Relaxed structures from a DFT study of RuI2 adsorbed on Ru/Si-terminated CsCl-type RuSi(110)

They can include metastable forms and reference structures, such as a clean host or a free molecule. Learned potentials proposed many of the starting structures, and made any amorphous part.

A slab (I2Ru33Si32), relaxed in rev-vdW-DF2 with the first 32 atoms held:
67
Lattice="10.1525 0 0 -3.3842 9.5719 0 0 0 22.5" pbc="T T F"
Ru 0.846 1.196 6
Si 3.384 1.196 6
Ru 5.922 1.196 6
Si 8.46 1.196 6
Si 0 3.59 6
Ru 2.538 3.59 6
Si 5.076 3.59 6
Ru 7.614 3.59 6
Ru -0.846 5.982 6
Si 1.692 5.982 6
Ru 4.23 5.982 6
Si 6.768 5.982 6
Si -1.692 8.375 6
Ru 0.846 8.375 6
Si 3.384 8.375 6
Ru 5.922 8.375 6
Si 0 0 8.072
Ru 2.538 0 8.072
Si 5.076 0 8.072
Ru 7.614 0 8.072
Ru -0.846 2.393 8.072
Si 1.692 2.393 8.072
Ru 4.23 2.393 8.072
Si 6.768 2.393 8.072
Si -1.692 4.786 8.072
Ru 0.846 4.786 8.072
Si 3.384 4.786 8.072
Ru 5.922 4.786 8.072
Ru -2.538 7.179 8.072
Si 0 7.179 8.072
Ru 2.538 7.179 8.072
Si 5.076 7.179 8.072
Ru 0.846 1.196 10.082
Ru 5.922 1.197 10.071
Ru 2.536 3.591 10.078
Ru 7.624 3.603 10.092
Ru 4.23 5.982 10.082
Ru 0.837 8.362 10.092
Ru 5.925 8.374 10.078
Si 3.396 1.192 10.172
Si 8.448 1.201 10.172
Si 0.003 3.586 10.212
Si 5.085 3.58 10.171
Ru -0.846 5.982 10.155
Si 1.697 5.981 10.212
Si 6.764 5.984 10.212
Si -1.695 8.379 10.212
Si 3.376 8.385 10.171
Ru 2.562 0.034 12.12
Ru 7.602 0.009 12.115
Ru 4.243 2.384 12.115
Ru 9.283 2.359 12.12
Ru 5.898 4.753 12.12
Ru 2.562 7.212 12.119
Si 10.135 0.025 12.224
Si 1.709 2.368 12.223
Ru 0.951 4.711 12.196
Si 3.413 4.778 12.224
Si 5.047 7.187 12.224
Ru 7.509 7.254 12.195
Si 5.105 0.041 12.31
Si 6.739 2.352 12.31
Si 8.426 4.738 12.283
Si 0.034 7.227 12.284
Ru -0.847 5.982 13.987
I 1.122 4.589 14.957
I 7.338 7.377 14.957

A slab (I2Ru33Si32), relaxed in rev-vdW-DF2 with the first 32 atoms held:
67
Lattice="10.1525 0 0 -3.3842 9.5719 0 0 0 22.5" pbc="T T F"
Ru 0.846 1.196 6
Si 3.384 1.196 6
Ru 5.922 1.196 6
Si 8.46 1.196 6
Si 0 3.59 6
Ru 2.538 3.59 6
Si 5.076 3.59 6
Ru 7.614 3.59 6
Ru -0.846 5.982 6
Si 1.692 5.982 6
Ru 4.23 5.982 6
Si 6.768 5.982 6
Si -1.692 8.375 6
Ru 0.846 8.375 6
Si 3.384 8.375 6
Ru 5.922 8.375 6
Si 0 0 8.072
Ru 2.538 0 8.072
Si 5.076 0 8.072
Ru 7.614 0 8.072
Ru -0.846 2.393 8.072
Si 1.692 2.393 8.072
Ru 4.23 2.393 8.072
Si 6.768 2.393 8.072
Si -1.692 4.786 8.072
Ru 0.846 4.786 8.072
Si 3.384 4.786 8.072
Ru 5.922 4.786 8.072
Ru -2.538 7.179 8.072
Si 0 7.179 8.072
Ru 2.538 7.179 8.072
Si 5.076 7.179 8.072
Ru 0.833 1.205 10.097
Ru 5.926 1.194 10.072
Ru 2.548 3.587 10.074
Ru 7.637 3.583 10.111
Ru 4.224 5.989 10.075
Ru 0.837 8.356 10.092
Ru 5.924 8.385 10.083
Si 3.407 1.182 10.173
Si 8.447 1.201 10.2
Si 0.004 3.584 10.209
Si 5.078 3.576 10.159
Ru -0.864 5.989 10.157
Si 1.698 5.976 10.21
Si 6.747 5.999 10.203
Si -1.697 8.38 10.217
Si 3.375 8.381 10.163
Ru 2.561 0.025 12.121
Ru 4.267 2.385 12.12
Ru 5.872 4.749 12.099
Ru 2.564 7.204 12.121
Ru 4.195 9.565 12.117
Si 10.128 0.041 12.201
Ru -0.824 2.398 12.193
Si 1.787 2.361 12.167
Ru 0.926 4.675 12.183
Si 8.334 4.782 12.215
Si 5.038 7.164 12.231
Ru 7.483 7.269 12.209
Si 5.084 0.033 12.322
Si 6.776 2.365 12.295
Si 3.377 4.783 12.267
Si 0.088 7.224 12.282
Ru -0.873 5.957 13.922
I 0.212 3.686 14.707
I 7.338 7.36 14.974

A slab (I2Ru33Si32), relaxed in rev-vdW-DF2 with the first 32 atoms held:
67
Lattice="10.1525 0 0 -3.3842 9.5719 0 0 0 22.5" pbc="T T F"
Ru 0.846 1.196 6
Si 3.384 1.196 6
Ru 5.922 1.196 6
Si 8.46 1.196 6
Si 0 3.59 6
Ru 2.538 3.59 6
Si 5.076 3.59 6
Ru 7.614 3.59 6
Ru -0.846 5.982 6
Si 1.692 5.982 6
Ru 4.23 5.982 6
Si 6.768 5.982 6
Si -1.692 8.375 6
Ru 0.846 8.375 6
Si 3.384 8.375 6
Ru 5.922 8.375 6
Si 0 0 8.072
Ru 2.538 0 8.072
Si 5.076 0 8.072
Ru 7.614 0 8.072
Ru -0.846 2.393 8.072
Si 1.692 2.393 8.072
Ru 4.23 2.393 8.072
Si 6.768 2.393 8.072
Si -1.692 4.786 8.072
Ru 0.846 4.786 8.072
Si 3.384 4.786 8.072
Ru 5.922 4.786 8.072
Ru -2.538 7.179 8.072
Si 0 7.179 8.072
Ru 2.538 7.179 8.072
Si 5.076 7.179 8.072
Ru 0.874 1.189 10.112
Ru 5.937 1.177 10.072
Ru 2.538 3.59 10.145
Ru 7.614 3.59 10.067
Ru -0.861 6.002 10.072
Ru 4.203 5.99 10.112
Ru 0.846 8.376 10.11
Ru 5.922 8.376 10.079
Si 3.403 1.203 10.214
Si 8.459 1.183 10.154
Si -0.025 3.609 10.201
Si 5.101 3.57 10.201
Si 1.674 5.976 10.214
Si 6.77 5.996 10.154
Si -1.712 8.387 10.197
Si 3.404 8.364 10.197
Ru 9.244 2.344 12.101
Ru 5.985 4.835 12.101
Ru 7.578 7.187 12.126
Ru 4.267 9.565 12.126
Ru 2.588 0.037 12.2
Ru 4.352 2.316 12.165
Si 1.513 2.413 12.224
Si 3.563 4.764 12.225
Ru 0.725 4.865 12.168
Ru 2.489 7.142 12.199
Si -0.085 7.225 12.157
Si 1.777 9.527 12.158
Si 6.772 2.414 12.285
Si 8.456 4.766 12.285
Si 5.056 7.197 12.301
Si -3.364 9.554 12.301
Ru 2.537 3.587 13.895
I 3.324 1.184 14.728
I 1.74 5.986 14.725
